Relaxed point defects in AlLiMg4CuAgIn2S10 (P1)

Each is one defect in a periodic cell, named by the atoms that it adds and removes. Nearby atoms may have rearranged, and its site needn't be the most stable one. Unless it was free, the lattice is the bulk crystal's, which may come from another functional.

Li in place of one S atom (Ag3Al3Cu3In6Li4Mg12S29, charge +2, atomic moments summing to 0.6 μB), relaxed in r2SCAN:
60
Lattice="2.1415 -10.2971 -0.0336 -9.2095 -5.1063 0.0329 -2.5548 -5.0441 -12.5534" pbc="T T T"
Al -4.921 -10.197 -12.533
Al -7.204 -15.371 -12.361
Al -11.706 -10.149 -12.405
S -3.83 -12.088 -11.923
S -6.157 -17.268 -11.838
S -10.63 -12.027 -11.774
Mg -3.796 -16.785 -11.318
Mg -1.453 -11.908 -11.239
Mg -8.294 -11.65 -11.201
S -4.711 -8.63 -10.871
S -7.102 -13.781 -10.759
S -0.215 -13.894 -10.717
Cu -7.244 -18.375 -10.076
Cu -4.892 -13.195 -10.135
Cu -2.553 -8.054 -10.094
S -1.51 -10.089 -9.615
S -3.864 -15.18 -9.527
S -8.346 -10.047 -9.4
In -5.942 -9.677 -8.932
In -8.357 -14.843 -8.795
In -3.67 -4.613 -8.744
S -7.259 -16.935 -8.305
S -4.909 -11.78 -8.322
S -2.592 -6.731 -8.242
Mg -5.03 -16.286 -7.671
Mg -2.645 -11.226 -7.702
Mg -9.564 -11.219 -7.59
S -5.916 -8.027 -7.095
S -1.418 -13.212 -7.015
S -8.323 -13.224 -6.945
Li -8.327 -17.883 -6.404
Li -5.948 -12.777 -6.414
Li -3.674 -7.635 -6.325
S -4.742 -14.793 -5.802
S -2.58 -9.7 -5.773
S -9.427 -9.678 -5.663
Mg -7.087 -9.486 -5.679
Mg -0.279 -9.316 -5.151
Mg -2.493 -14.318 -5.119
S 0.89 -11.351 -4.559
S -3.609 -6.115 -4.491
S -5.984 -11.092 -4.325
In -6.54 -14.817 -4.095
In -3.559 -10.869 -3.899
In -1.321 -5.676 -3.793
S -0.295 -7.808 -3.164
S -2.498 -12.899 -3.126
Ag -0.103 -12.206 -2.454
Ag -7.093 -12.506 -2.417
Li -6.065 -9.702 -2.442
Ag -4.123 -7.06 -2.321
S -3.669 -9.429 -1.706
S -1.203 -4.207 -1.693
S -5.807 -14.601 -1.583
Mg -3.586 -13.785 -1.154
Mg -1.286 -8.707 -1.162
S 0.054 -10.631 -0.489
S -6.824 -10.729 -0.442
S -4.507 -5.504 -0.432
Mg 0.606 -4.005 -0.066

Li in place of one S atom (Ag3Al3Cu3In6Li4Mg12S29, charge -2, atomic moments summing to 0.6 μB), loosely relaxed in r2SCAN:
60
Lattice="2.1415 -10.2971 -0.0336 -9.2095 -5.1063 0.0329 -2.5548 -5.0441 -12.5534" pbc="T T T"
Al -11.638 -10.15 -12.485
Al -7.094 -15.427 -12.391
Al -4.776 -10.127 -12.443
S -6.097 -17.364 -11.862
S -3.795 -12.107 -11.863
S -10.651 -12.046 -11.728
Mg -8.228 -11.671 -11.381
Mg -1.448 -11.707 -11.284
Mg -5.878 -6.538 -11.332
S -7.071 -13.825 -10.751
S -0.235 -13.822 -10.799
S -4.705 -8.621 -10.709
Cu -7.242 -18.39 -10.076
Cu -4.888 -13.188 -10.081
Cu -2.529 -8.052 -9.992
S -3.838 -15.213 -9.562
S -8.338 -10.102 -9.502
S -1.494 -10.098 -9.462
In -8.335 -14.838 -8.758
In -6.01 -9.65 -8.79
In -3.629 -4.588 -8.809
S -7.234 -16.947 -8.28
S -4.894 -11.752 -8.276
S -2.531 -6.657 -8.161
Mg -4.995 -16.227 -7.632
Mg -2.624 -11.246 -7.583
Mg -9.469 -11.088 -7.554
S -1.457 -13.308 -6.96
S -8.336 -13.164 -6.967
S -5.999 -8.018 -6.978
Li -8.343 -17.926 -6.305
Li -6.076 -12.534 -6.327
Li -3.751 -7.612 -6.242
S -4.953 -14.535 -5.909
S -2.526 -9.672 -5.712
S -9.261 -9.637 -5.649
Mg -0.216 -9.113 -5.063
Mg -4.818 -4.214 -5.088
Mg -7.076 -8.866 -4.903
S 0.729 -11.212 -4.575
S -5.914 -11.056 -4.348
S -4.156 -6.379 -4.255
In -8.113 -6.055 -4.277
In -3.502 -10.873 -3.829
In -1.698 -5.453 -3.799
S -2.485 -12.974 -3.18
S -0.303 -7.61 -3.165
Ag -6.089 -7.344 -2.809
Ag -7.055 -12.507 -2.506
Ag -2.17 -2.078 -2.461
Li -5.801 -9.827 -2.374
S -5.844 -14.642 -1.766
S -3.478 -9.492 -1.645
S -0.99 -4.135 -1.499
Mg -1.193 -8.643 -1.203
Mg -5.712 -3.624 -1.181
Mg -7.858 -8.504 -1.127
S 0.094 -10.636 -0.528
S -4.329 -5.523 -0.508
S -6.698 -10.756 -0.402

Li in place of one S atom (Ag3Al3Cu3In6Li4Mg12S29, charge -4, atomic moments summing to 0.6 μB), loosely relaxed in r2SCAN:
60
Lattice="2.1415 -10.2971 -0.0336 -9.2095 -5.1063 0.0329 -2.5548 -5.0441 -12.5534" pbc="T T T"
Al -11.541 -10.169 -12.446
Al -4.836 -10.214 -12.317
S -5.924 -17.182 -12.202
S -10.578 -12.098 -11.775
S -3.702 -12.128 -11.808
Mg -1.32 -11.714 -11.349
S -6.687 -13.851 -11.163
Mg -5.793 -6.588 -11.154
S -9.061 -18.801 -10.988
Mg -8.162 -11.882 -10.927
S -4.848 -8.753 -10.627
Cu -7.328 -17.253 -10.509
Cu -2.629 -8.26 -10.126
Cu -4.744 -13.272 -9.998
S -1.569 -10.235 -9.507
S -3.801 -15.299 -9.399
In -8.534 -14.064 -8.946
In -6.676 -9.937 -8.929
Li -9.475 -8.805 -8.897
In -3.457 -4.662 -8.661
S -7.363 -16.514 -8.435
S -5.092 -11.855 -8.235
S -2.66 -7.037 -8.191
Mg -2.825 -11.239 -7.688
Mg -5.045 -16.41 -7.627
Mg -9.654 -11.742 -7.407
S -6.102 -8.212 -6.981
S -1.603 -13.17 -6.853
S -9.368 -9.507 -6.738
Li 0.729 -12.646 -6.608
S -8.289 -13.388 -6.372
Li -5.984 -12.886 -6.268
Li -3.8 -7.717 -6.205
S -2.544 -9.784 -5.704
S -4.785 -14.947 -5.638
Mg -7.408 -9.343 -5.195
Mg -4.564 -4.205 -5.011
Mg -0.288 -9.486 -4.786
S -6.044 -11.297 -4.471
S -3.243 -6.09 -4.477
S 0.93 -11.558 -4.443
In -3.745 -10.907 -3.924
In -8.152 -5.757 -3.807
In -0.688 -5.526 -3.833
S -2.541 -12.947 -3.154
S -7.005 -7.826 -3.154
S -0.236 -8.024 -2.904
Ag -4.587 -6.956 -2.582
Ag -7.099 -12.384 -2.448
Ag -2.316 -2.068 -2.269
S -3.534 -9.34 -1.978
S -5.821 -14.589 -1.781
S -1.198 -4.188 -1.425
Mg -5.64 -3.701 -1.186
Mg -8.076 -8.654 -1.109
Mg -1.322 -8.784 -0.98
S -6.722 -10.642 -0.544
S 0.17 -10.679 -0.357
S -4.459 -5.629 -0.321
Al -4.527 -10.245 -0.192

Li in place of one Al atom (Ag3Al2Cu3In6Li4Mg12S30, charge -2), loosely relaxed in r2SCAN:
60
Lattice="2.1415 -10.2971 -0.0336 -9.2095 -5.1063 0.0329 -2.5548 -5.0441 -12.5534" pbc="T T T"
Al -7.245 -15.371 -12.476
Al -4.851 -10.172 -12.481
Li -11.714 -10.207 -12.419
S -6.214 -17.286 -11.884
S -3.844 -12.106 -11.908
S -10.61 -12.217 -11.828
Mg -3.837 -16.803 -11.366
Mg -8.363 -11.714 -11.296
Mg -1.461 -11.731 -11.271
S -7.093 -13.833 -10.769
S -4.747 -8.652 -10.767
S -0.264 -13.739 -10.73
Cu -7.312 -18.363 -10.066
Cu -4.884 -13.248 -10.12
Cu -2.505 -8.099 -10.114
S -3.854 -15.241 -9.481
S -8.364 -10.077 -9.46
S -1.522 -10.115 -9.441
In -1.448 -14.838 -8.909
In -8.355 -14.888 -8.807
In -5.993 -9.736 -8.838
S -4.879 -11.834 -8.289
S -2.563 -6.686 -8.265
S -7.207 -16.954 -8.243
Mg -4.961 -16.345 -7.613
Mg -9.524 -11.201 -7.601
Mg -2.634 -11.242 -7.571
S -1.452 -13.274 -6.952
S -8.317 -13.234 -6.961
S -5.946 -8.114 -6.97
Li -5.985 -12.8 -6.364
Li -8.343 -17.92 -6.342
Li -3.633 -7.64 -6.338
S -4.85 -14.849 -5.699
S -9.38 -9.707 -5.651
S -2.514 -9.708 -5.654
Mg -7.064 -9.197 -5.081
Mg -0.183 -9.239 -5.076
Mg -4.693 -4.075 -5.054
S -5.964 -11.254 -4.52
S 0.933 -11.287 -4.539
S -3.61 -6.135 -4.449
In -3.701 -10.809 -3.784
In -1.33 -5.662 -3.775
In -6.018 -15.864 -3.744
S -2.534 -12.882 -3.161
S -0.22 -7.759 -3.133
S -7.088 -7.749 -3.14
Ag -6.975 -12.344 -2.467
Ag -0.163 -12.189 -2.442
Ag -4.74 -7.102 -2.405
S -5.861 -14.489 -1.769
S -3.632 -9.353 -1.703
S -1.207 -4.206 -1.71
Mg -3.633 -13.836 -1.217
Mg -1.267 -8.753 -1.16
Mg -8.062 -8.657 -1.099
S -6.832 -10.699 -0.478
S -0.076 -10.664 -0.498
S -4.452 -5.494 -0.441

Li in place of one In atom (Ag3Al3Cu3In5Li4Mg12S30, charge -2), relaxed in r2SCAN:
60
Lattice="2.1415 -10.2971 -0.0336 -9.2095 -5.1063 0.0329 -2.5548 -5.0441 -12.5534" pbc="T T T"
Al -7.22 -15.337 -12.487
Al -11.686 -10.151 -12.471
Al -4.854 -10.197 -12.494
S -6.187 -17.265 -11.904
S -3.826 -12.132 -11.9
S -10.695 -12.11 -11.833
Mg -3.82 -16.846 -11.322
Mg -8.328 -11.686 -11.307
Mg -1.454 -11.706 -11.311
S -7.118 -13.809 -10.772
S -0.28 -13.835 -10.78
S -4.759 -8.68 -10.768
Cu -7.275 -18.373 -10.125
Cu -4.905 -13.244 -10.106
Cu -2.553 -8.105 -10.088
S -3.889 -15.258 -9.494
S -8.378 -10.088 -9.471
S -1.519 -10.115 -9.472
In -8.348 -14.881 -8.773
In -6.011 -9.73 -8.784
In -3.676 -4.585 -8.781
S -7.232 -16.978 -8.305
S -4.891 -11.828 -8.286
S -2.559 -6.692 -8.265
Mg -9.514 -11.194 -7.569
Mg -2.646 -11.229 -7.566
Mg -5.016 -16.295 -7.51
S -1.438 -13.264 -6.978
S -8.331 -13.23 -6.965
S -5.966 -8.1 -6.958
Li -8.327 -17.875 -6.283
Li -5.963 -12.851 -6.313
Li -3.657 -7.631 -6.301
S -4.878 -14.833 -5.668
S -9.351 -9.698 -5.655
S -2.527 -9.697 -5.658
Mg -2.64 -14.372 -5.1
Mg -0.148 -9.323 -5.064
Mg -7.052 -9.13 -4.973
S 1.006 -11.269 -4.567
S -5.972 -11.244 -4.48
S -3.597 -6.097 -4.443
Li -6.022 -15.902 -3.831
In -3.698 -10.824 -3.794
In -1.32 -5.635 -3.798
S -0.201 -7.742 -3.154
S -2.545 -12.888 -3.121
S -7.114 -7.66 -3.121
Ag -0.104 -12.197 -2.606
Ag -4.789 -7.149 -2.461
Ag -6.967 -12.362 -2.43
S -5.92 -14.54 -1.675
S -3.555 -9.361 -1.687
S -1.207 -4.206 -1.684
Mg -3.669 -13.858 -1.207
Mg -1.217 -8.714 -1.2
Mg -8.057 -8.617 -1.21
S 0.04 -10.685 -0.481
S -6.821 -10.641 -0.458
S -4.451 -5.514 -0.463

Ag in place of one S atom (Ag4Al3Cu3In6Li3Mg12S29, charge +1), loosely relaxed in r2SCAN:
60
Lattice="2.1415 -10.2971 -0.0336 -9.2095 -5.1063 0.0329 -2.5548 -5.0441 -12.5534" pbc="T T T"
Al -11.726 -10.156 -12.451
Al -4.864 -10.182 -12.492
Al -7.245 -15.292 -12.436
S -6.221 -17.219 -11.877
S -10.701 -12.089 -11.848
S -3.855 -12.09 -11.839
Mg -3.853 -16.798 -11.288
Mg -1.468 -11.686 -11.292
Mg -8.352 -11.674 -11.238
S -0.266 -13.814 -10.814
S -4.736 -8.631 -10.827
S -7.129 -13.773 -10.734
Cu -7.284 -18.357 -10.097
Cu -2.55 -8.122 -10.124
Cu -4.935 -13.176 -10.026
S -3.903 -15.19 -9.472
S -1.508 -10.087 -9.47
S -8.39 -10.064 -9.422
In -5.97 -9.729 -8.944
In -8.344 -14.871 -8.761
In -3.665 -4.581 -8.81
S -7.239 -16.97 -8.265
S -2.615 -6.719 -8.319
S -4.934 -11.794 -8.171
Mg -5.013 -16.295 -7.566
Mg -9.591 -11.29 -7.633
Mg -2.643 -11.211 -7.594
S -5.907 -8.08 -7.087
S -1.474 -13.258 -6.985
S -8.297 -13.232 -6.906
Li 0.835 -12.79 -6.37
Li -3.604 -7.713 -6.357
Li -5.989 -12.88 -6.196
S -9.506 -9.749 -5.727
Mg -7.17 -9.545 -5.749
S -2.398 -9.717 -5.644
S -4.866 -14.951 -5.528
Mg -2.562 -14.365 -5.093
Mg -0.025 -9.359 -5.017
S -3.631 -6.17 -4.505
S 1.103 -11.404 -4.447
S -5.999 -10.899 -4.172
In -3.566 -10.725 -3.762
In -1.333 -5.756 -3.817
In -7.884 -6.148 -3.615
Ag -6.5 -8.519 -3.243
S -2.584 -12.872 -3.133
S -0.181 -7.803 -3.114
Ag -0.198 -12.233 -2.51
Ag -7.006 -12.447 -2.353
Ag -4.386 -6.947 -2.321
S -1.257 -4.251 -1.758
S -5.89 -14.615 -1.719
S -3.579 -9.285 -1.649
Mg -3.658 -13.781 -1.162
Mg -8.221 -8.679 -1.052
Mg -1.222 -8.676 -1.108
S 0.019 -10.678 -0.482
S -6.837 -10.62 -0.484
S -4.498 -5.439 -0.378

Ag in place of one S atom (Ag4Al3Cu3In6Li3Mg12S29, charge +3), loosely relaxed in r2SCAN:
60
Lattice="2.1415 -10.2971 -0.0336 -9.2095 -5.1063 0.0329 -2.5548 -5.0441 -12.5534" pbc="T T T"
Al -7.185 -15.35 -12.523
Al -11.672 -10.19 -12.449
S -3.824 -12.129 -11.964
S -6.204 -17.271 -11.883
Mg -8.324 -12.125 -11.929
S -10.714 -12.158 -11.831
Mg -1.458 -11.767 -11.372
Mg -3.863 -16.75 -11.349
S -4.771 -8.592 -10.952
S -0.211 -13.879 -10.761
S -7.036 -13.818 -10.798
Cu -4.832 -13.17 -10.161
Cu -7.546 -17.867 -10.139
Cu -2.623 -8.232 -10.114
S -3.887 -15.179 -9.515
S -1.567 -10.185 -9.512
In -8.456 -14.748 -8.927
In -3.673 -4.613 -8.808
In -5.057 -9.515 -8.746
S -4.805 -11.833 -8.314
S -2.76 -6.837 -8.301
S -7.296 -16.824 -8.2
Ag -8.423 -8.801 -7.817
Mg -4.997 -16.166 -7.608
Mg -2.516 -11.359 -7.538
Mg -0.75 -6.498 -7.126
S -8.275 -13.251 -6.997
S -6.095 -8.118 -7.034
S -1.385 -13.382 -6.944
Li 0.806 -12.804 -6.272
Li -5.962 -12.738 -6.335
Li -3.741 -7.692 -6.222
S -9.406 -9.759 -5.65
S -2.492 -9.704 -5.729
S -4.856 -14.799 -5.636
Mg -0.142 -9.315 -5.106
Mg -7.054 -9.287 -4.968
Mg -4.685 -4.082 -4.995
S -5.924 -11.292 -4.464
S 0.922 -11.337 -4.461
S -3.645 -6.179 -4.438
In -6.029 -15.915 -3.783
In -3.655 -10.786 -3.819
In -1.409 -5.741 -3.694
S -0.134 -7.768 -3.205
S -2.518 -12.853 -3.138
S -7.052 -7.731 -3.1
Ag -6.997 -12.234 -2.388
Ag -0.196 -12.208 -2.4
Ag -4.706 -7.139 -2.342
S -5.917 -14.494 -1.684
S -3.536 -9.352 -1.713
S -1.266 -4.201 -1.749
Mg -1.194 -8.711 -1.25
Mg -3.626 -13.779 -1.229
Mg -8.176 -8.702 -1.192
S 0.073 -10.635 -0.46
S -6.805 -10.602 -0.442
S -4.485 -5.431 -0.448
Al -2.305 -5.194 -0.002

Ag in place of one S atom (Ag4Al3Cu3In6Li3Mg12S29, charge -1), loosely relaxed in r2SCAN:
60
Lattice="2.1415 -10.2971 -0.0336 -9.2095 -5.1063 0.0329 -2.5548 -5.0441 -12.5534" pbc="T T T"
Al -11.596 -10.252 -12.452
Al -4.725 -10.158 -12.462
Al -7.139 -15.444 -12.419
S -3.749 -12.121 -11.882
S -6.116 -17.37 -11.846
S -10.617 -12.163 -11.721
Mg -5.873 -6.602 -11.407
Mg -8.229 -11.676 -11.29
Mg -1.396 -11.747 -11.253
S -9.409 -18.989 -10.767
S -7.095 -13.857 -10.749
S -4.669 -8.653 -10.729
Cu -4.91 -13.18 -10.128
Cu -9.365 -8.103 -10.002
Cu -2.497 -8.109 -9.974
S -3.821 -15.217 -9.706
S -8.326 -10.093 -9.423
S -1.483 -10.149 -9.425
In -3.644 -4.644 -8.869
In -5.966 -9.657 -8.75
In -8.338 -14.848 -8.736
S -4.917 -11.791 -8.298
S -7.206 -16.955 -8.216
S -2.538 -6.686 -8.168
Mg -4.895 -16.234 -7.802
Mg -2.675 -11.248 -7.556
Mg -9.495 -11.119 -7.515
S -1.575 -13.369 -7.027
S -8.356 -13.184 -6.932
S -6.013 -8.004 -6.935
Li 0.66 -12.957 -6.465
Li -6.085 -12.54 -6.306
Li -3.747 -7.529 -6.217
S -4.951 -14.602 -6.01
S -2.721 -9.647 -5.7
S -9.389 -9.662 -5.536
Mg -0.411 -9.116 -5.145
Mg -4.848 -4.152 -5.058
In -6.398 -16.485 -5.041
S 0.383 -11.295 -4.778
Mg -7.088 -8.815 -4.763
S -6.079 -11.038 -4.37
S -3.75 -6.156 -4.207
In -3.743 -10.815 -3.777
In -1.42 -5.625 -3.718
S -2.596 -12.912 -3.169
S -0.226 -7.732 -3.151
Ag -7.237 -6.721 -2.766
Ag -6.935 -12.54 -2.496
Ag -2.213 -2.094 -2.536
Ag -4.888 -7.547 -2.125
S -5.817 -14.725 -1.727
S -3.411 -9.506 -1.597
S -0.998 -4.191 -1.642
Mg -1.119 -8.72 -1.152
Mg -5.728 -3.615 -1.158
Mg -7.668 -8.688 -1.09
S 0.154 -10.73 -0.577
S -6.704 -10.844 -0.439
S -4.314 -5.504 -0.435

Ag in place of one S atom (Ag4Al3Cu3In6Li3Mg12S29, charge -3), loosely relaxed in r2SCAN:
60
Lattice="2.1415 -10.2971 -0.0336 -9.2095 -5.1063 0.0329 -2.5548 -5.0441 -12.5534" pbc="T T T"
Al -11.614 -10.218 -12.463
Al -7.1 -15.38 -12.321
S -10.482 -12.127 -11.991
S -3.737 -12.076 -11.899
S -6.169 -17.356 -11.772
Mg -8.178 -11.647 -11.252
Mg -1.399 -11.642 -11.322
S -4.372 -8.575 -11.091
Mg -5.899 -6.652 -11.148
S -0.313 -13.845 -10.816
S -7.094 -13.821 -10.647
Cu -2.334 -8.039 -10.185
Cu -4.907 -13.033 -9.993
Cu -9.484 -8.186 -10.027
S -3.946 -15.15 -9.489
S -1.486 -10.098 -9.462
S -8.588 -10.227 -9.405
In -6.182 -9.038 -8.951
In -1.591 -14.82 -8.824
In -8.345 -14.935 -8.724
S -5.077 -11.448 -8.364
S -2.797 -6.737 -8.309
S -7.26 -17.044 -8.245
Mg -9.728 -11.393 -7.668
Mg -2.838 -11.104 -7.593
Mg -7.084 -6.23 -7.576
S -1.575 -13.175 -6.986
S -8.409 -13.302 -6.904
Li -5.977 -12.901 -6.636
Li 0.772 -12.807 -6.339
S -6.139 -8.082 -6.277
Li -3.774 -7.59 -6.211
S -4.927 -14.891 -5.784
S -9.641 -9.841 -5.748
S -2.62 -9.622 -5.662
Mg -7.288 -9.956 -5.432
Mg -2.737 -14.175 -5.004
Mg -0.293 -9.335 -5.029
S -6.077 -11.759 -4.581
S 0.884 -11.33 -4.462
S -3.8 -6.016 -4.302
In -4.389 -10.035 -3.797
In -8.065 -5.955 -3.781
In -1.461 -5.729 -3.778
Ag -6.228 -7.957 -3.703
S -2.774 -12.603 -3.183
S -0.265 -7.788 -3.121
Ag -0.384 -12.358 -2.498
Ag -7.058 -12.311 -2.338
Ag -4.264 -7.22 -2.006
S -0.984 -4.202 -1.881
S -5.88 -14.519 -1.691
Mg -7.688 -8.534 -1.463
S -3.283 -9.468 -1.362
Mg -3.568 -13.723 -1.255
Mg -1.029 -8.757 -1.048
S -6.694 -10.62 -0.451
S 0.135 -10.78 -0.439
S -4.314 -5.342 -0.387
Al -2.075 -5.063 -0.059

Ag in place of one S atom (Ag4Al3Cu3In6Li3Mg12S29, charge +2, atomic moments summing to 0.6 μB), loosely relaxed in r2SCAN:
60
Lattice="2.1415 -10.2971 -0.0336 -9.2095 -5.1063 0.0329 -2.5548 -5.0441 -12.5534" pbc="T T T"
Al -7.191 -15.337 -12.519
Al -11.699 -10.166 -12.453
Al -4.828 -10.216 -12.492
S -6.174 -17.251 -11.887
S -10.711 -12.126 -11.856
S -3.83 -12.149 -11.93
Mg -8.319 -12.014 -11.722
Mg -1.474 -11.735 -11.349
Mg -5.932 -6.558 -11.272
S -7.05 -13.837 -10.768
S -0.236 -13.845 -10.781
S -4.721 -8.688 -10.788
Cu -7.511 -17.919 -10.158
Cu -4.822 -13.257 -10.128
Cu -2.557 -8.145 -10.12
S -3.847 -15.251 -9.496
S -1.55 -10.139 -9.512
In -8.436 -14.82 -8.874
In -5.939 -9.841 -8.899
In -3.643 -4.589 -8.776
S -4.872 -11.907 -8.302
S -2.577 -6.735 -8.311
S -7.256 -16.887 -8.184
Ag -8.375 -8.939 -8.1
Mg -4.948 -16.244 -7.564
Mg -2.644 -11.231 -7.582
Mg -9.681 -11.432 -7.293
S -8.258 -13.301 -6.964
S -1.452 -13.271 -6.975
S -6.028 -8.111 -6.986
Li -5.958 -12.778 -6.32
Li 0.792 -12.805 -6.292
Li -3.655 -7.676 -6.33
S -2.506 -9.699 -5.687
S -4.847 -14.811 -5.626
S -9.362 -9.684 -5.648
Mg -0.18 -9.293 -5.084
Mg -7.015 -9.206 -4.996
Mg -4.675 -4.049 -5.016
S -5.952 -11.269 -4.471
S 0.914 -11.321 -4.465
S -3.625 -6.146 -4.476
In -3.68 -10.784 -3.81
In -1.375 -5.711 -3.757
In -8.171 -5.624 -3.751
S -0.162 -7.76 -3.177
S -2.534 -12.854 -3.124
S -7.028 -7.71 -3.075
Ag -0.18 -12.253 -2.417
Ag -7.015 -12.231 -2.407
Ag -4.667 -7.068 -2.365
S -5.925 -14.482 -1.685
S -3.559 -9.333 -1.712
S -1.242 -4.224 -1.723
Mg -3.625 -13.789 -1.208
Mg -8.143 -8.698 -1.185
Mg -1.218 -8.714 -1.223
S 0.054 -10.663 -0.462
S -6.805 -10.619 -0.443
S -4.467 -5.433 -0.404

Ag in place of one S atom (Ag4Al3Cu3In6Li3Mg12S29, charge -2, atomic moments summing to 0.6 μB), relaxed in r2SCAN:
60
Lattice="2.1415 -10.2971 -0.0336 -9.2095 -5.1063 0.0329 -2.5548 -5.0441 -12.5534" pbc="T T T"
Al -7.122 -15.458 -12.419
Al -11.582 -10.241 -12.441
Al -4.662 -10.131 -12.426
S -3.734 -12.135 -11.863
S -6.083 -17.377 -11.847
S -10.601 -12.129 -11.667
Mg -8.195 -11.677 -11.367
Mg -5.843 -6.594 -11.413
Mg -1.388 -11.746 -11.256
S -7.079 -13.853 -10.761
S -0.215 -13.884 -10.773
S -4.667 -8.639 -10.678
Cu -4.899 -13.183 -10.112
Cu -9.368 -8.107 -10.024
Cu -2.497 -8.099 -9.948
S -3.823 -15.228 -9.693
S -8.315 -10.104 -9.498
S -1.489 -10.153 -9.42
In -5.991 -9.653 -8.753
In -3.648 -4.65 -8.831
In -8.334 -14.847 -8.749
S -4.919 -11.785 -8.288
S -7.227 -16.968 -8.243
S -2.508 -6.677 -8.14
Mg -4.929 -16.248 -7.799
Mg -9.453 -11.08 -7.551
Mg -2.669 -11.267 -7.545
S -1.601 -13.394 -6.97
S -8.371 -13.177 -6.952
S -5.994 -7.991 -6.962
Li -1.467 -2.679 -6.427
Li -6.117 -12.506 -6.304
Li -3.755 -7.569 -6.242
S -5.044 -14.59 -6.041
S -2.687 -9.664 -5.703
S -9.248 -9.606 -5.67
Mg -0.387 -9.083 -5.107
Mg -4.95 -4.247 -5.048
In -8.528 -6.21 -4.945
S 0.39 -11.291 -4.771
Mg -7.039 -8.791 -4.773
S -6.052 -11.024 -4.354
S -4.084 -6.339 -4.249
In -3.709 -10.833 -3.777
In -1.645 -5.414 -3.813
S -2.583 -12.953 -3.191
S -0.299 -7.62 -3.194
Ag -7.247 -6.694 -2.718
Ag -2.152 -2.198 -2.552
Ag -7.037 -12.532 -2.533
Ag -4.938 -7.684 -2.123
S -5.81 -14.676 -1.702
S -3.36 -9.541 -1.58
S -0.878 -4.137 -1.473
Mg -1.067 -8.677 -1.199
Mg -5.689 -3.635 -1.158
Mg -7.662 -8.678 -1.036
S 0.175 -10.719 -0.591
S -4.239 -5.498 -0.459
S -6.683 -10.859 -0.432

Ag in place of one Mg atom (Ag4Al3Cu3In6Li3Mg11S30, charge -1), loosely relaxed in r2SCAN:
60
Lattice="2.1415 -10.2971 -0.0336 -9.2095 -5.1063 0.0329 -2.5548 -5.0441 -12.5534" pbc="T T T"
Al -7.246 -15.352 -12.476
Al -11.717 -10.162 -12.459
Al -4.848 -10.21 -12.457
S -6.328 -17.287 -11.897
S -10.671 -12.087 -11.853
S -3.828 -12.147 -11.897
Ag -3.884 -16.887 -11.301
Mg -8.313 -11.669 -11.269
Mg -1.469 -11.72 -11.306
S -7.119 -13.801 -10.774
S -0.283 -13.843 -10.796
S -4.686 -8.732 -10.762
Cu -7.306 -18.384 -10.091
Cu -4.915 -13.188 -10.085
Cu -2.526 -8.123 -10.101
S -1.496 -10.12 -9.474
S -3.903 -15.152 -9.429
S -8.361 -10.065 -9.448
In -8.334 -14.881 -8.802
In -5.971 -9.698 -8.837
In -3.696 -4.616 -8.808
S -7.237 -16.978 -8.266
S -2.53 -6.696 -8.281
S -4.899 -11.805 -8.25
Mg -4.985 -16.343 -7.621
Mg -9.499 -11.188 -7.58
Mg -2.641 -11.237 -7.598
S -1.431 -13.266 -6.981
S -8.309 -13.236 -6.959
S -5.949 -8.093 -6.951
Li -3.629 -7.652 -6.35
Li -8.332 -17.932 -6.346
Li -5.99 -12.783 -6.335
S -4.858 -14.842 -5.666
S -2.51 -9.718 -5.666
S -9.36 -9.7 -5.63
Mg -7.039 -9.206 -5.067
Mg -0.187 -9.237 -5.096
Mg -4.679 -4.068 -5.067
S -5.958 -11.265 -4.457
S 0.921 -11.289 -4.536
S -3.601 -6.135 -4.471
In -6.028 -15.917 -3.792
In -3.681 -10.802 -3.785
In -1.327 -5.675 -3.786
S -2.541 -12.894 -3.15
S -0.209 -7.773 -3.139
S -7.064 -7.733 -3.112
Ag -0.149 -12.275 -2.483
Ag -7.034 -12.283 -2.412
Ag -4.68 -7.135 -2.424
S -5.882 -14.495 -1.704
S -3.574 -9.369 -1.691
S -1.217 -4.235 -1.702
Mg -1.229 -8.744 -1.159
Mg -8.12 -8.645 -1.139
Mg -5.705 -3.509 -1.122
S 0.09 -10.66 -0.557
S -6.86 -10.625 -0.466
S -4.453 -5.516 -0.458

Ag in place of one Al atom (Ag4Al2Cu3In6Li3Mg12S30, charge -2), loosely relaxed in r2SCAN:
60
Lattice="2.1415 -10.2971 -0.0336 -9.2095 -5.1063 0.0329 -2.5548 -5.0441 -12.5534" pbc="T T T"
Al -7.251 -15.376 -12.472
Al -4.853 -10.167 -12.483
Ag -11.697 -10.22 -12.375
S -6.229 -17.293 -11.876
S -3.85 -12.103 -11.911
S -10.542 -12.365 -11.766
Mg -3.854 -16.819 -11.36
Mg -8.328 -11.726 -11.278
Mg -1.48 -11.703 -11.259
S -7.08 -13.852 -10.755
S -4.746 -8.654 -10.763
S -0.245 -13.644 -10.611
Cu -4.88 -13.249 -10.121
Cu -2.528 -8.14 -10.057
Cu -7.257 -18.344 -10.021
S -3.836 -15.237 -9.499
S -8.354 -10.08 -9.454
S -1.522 -10.13 -9.402
In -1.448 -14.832 -8.876
In -8.354 -14.889 -8.795
In -5.985 -9.74 -8.83
S -4.874 -11.838 -8.293
S -2.563 -6.683 -8.255
S -7.187 -16.936 -8.215
Mg -4.936 -16.337 -7.631
Mg -9.521 -11.201 -7.6
Mg -2.636 -11.256 -7.546
S -8.316 -13.228 -6.959
S -5.936 -8.108 -6.978
S -1.449 -13.275 -6.922
Li -5.987 -12.799 -6.376
Li -8.343 -17.922 -6.345
Li -3.631 -7.641 -6.334
S -4.839 -14.839 -5.734
S -9.382 -9.703 -5.655
S -2.517 -9.703 -5.649
Mg -7.067 -9.18 -5.094
Mg -0.187 -9.237 -5.081
Mg -4.701 -4.079 -5.046
S 0.937 -11.282 -4.561
S -5.96 -11.233 -4.557
S -3.616 -6.139 -4.447
In -6.012 -15.856 -3.794
In -3.706 -10.806 -3.785
In -1.336 -5.658 -3.786
S -2.546 -12.88 -3.17
S -0.23 -7.754 -3.141
S -7.095 -7.738 -3.148
Ag -7 -12.283 -2.515
Ag -0.157 -12.242 -2.509
Ag -4.75 -7.096 -2.404
S -5.826 -14.42 -1.874
S -3.663 -9.35 -1.709
S -1.206 -4.213 -1.714
Mg -3.62 -13.827 -1.217
Mg -1.306 -8.731 -1.178
Mg -8.056 -8.684 -1.122
S -0.208 -10.704 -0.569
S -6.833 -10.721 -0.478
S -4.455 -5.493 -0.438
